Relaxed crystal structures

TiV3O9 (C2/m), relaxed in HSE06:
{"group": "C2/m", "cell": {"a": 11.599, "b": 3.657, "c": 14.778, "beta": 97.14}, "sites": [["Ti", "4i", 0.414, 0, 0.3992], ["V", "4i", 0.7079, 0, 0.3977], ["V", "4i", 0.3729, 0, 0.1573], ["V", "4i", 0.6642, 0, 0.1041], ["O", "4i", 0.2058, 0, 0.1334], ["O", "4i", 0.837, 0, 0.1391], ["O", "4i", 0.5293, 0, 0.1365], ["O", "4i", 0.6454, 0, -0.0038], ["O", "4i", 0.4038, 0, 0.2781], ["O", "4i", 0.6761, 0, 0.2931], ["O", "4i", 0.8774, 0, 0.4125], ["O", "4i", 0.2437, 0, 0.4235], ["O", "4i", 0.5733, 0, 0.4431]]}

HfV3O9 (Ama2), relaxed in r2SCAN+U:
{"group": "Ama2", "cell": {"a": 10.508, "b": 7.305, "c": 12.791}, "sites": [["Hf", "4a", 0, 0, 0.3333], ["V", "4b", 0.25, 0.9214, 0.1496], ["V", "4b", 0.25, 0.8224, 0.8932], ["V", "4b", 0.25, 0.248, 0.9635], ["O", "4b", 0.25, 0.1484, 0.085], ["O", "4b", 0.25, 0.7906, 0.0253], ["O", "4b", 0.25, 0.063, 0.8734], ["O", "8c", 0.1124, 0.8931, 0.2176], ["O", "8c", 0.1182, 0.7267, 0.8415], ["O", "8c", 0.1178, 0.374, 0.9438]]}
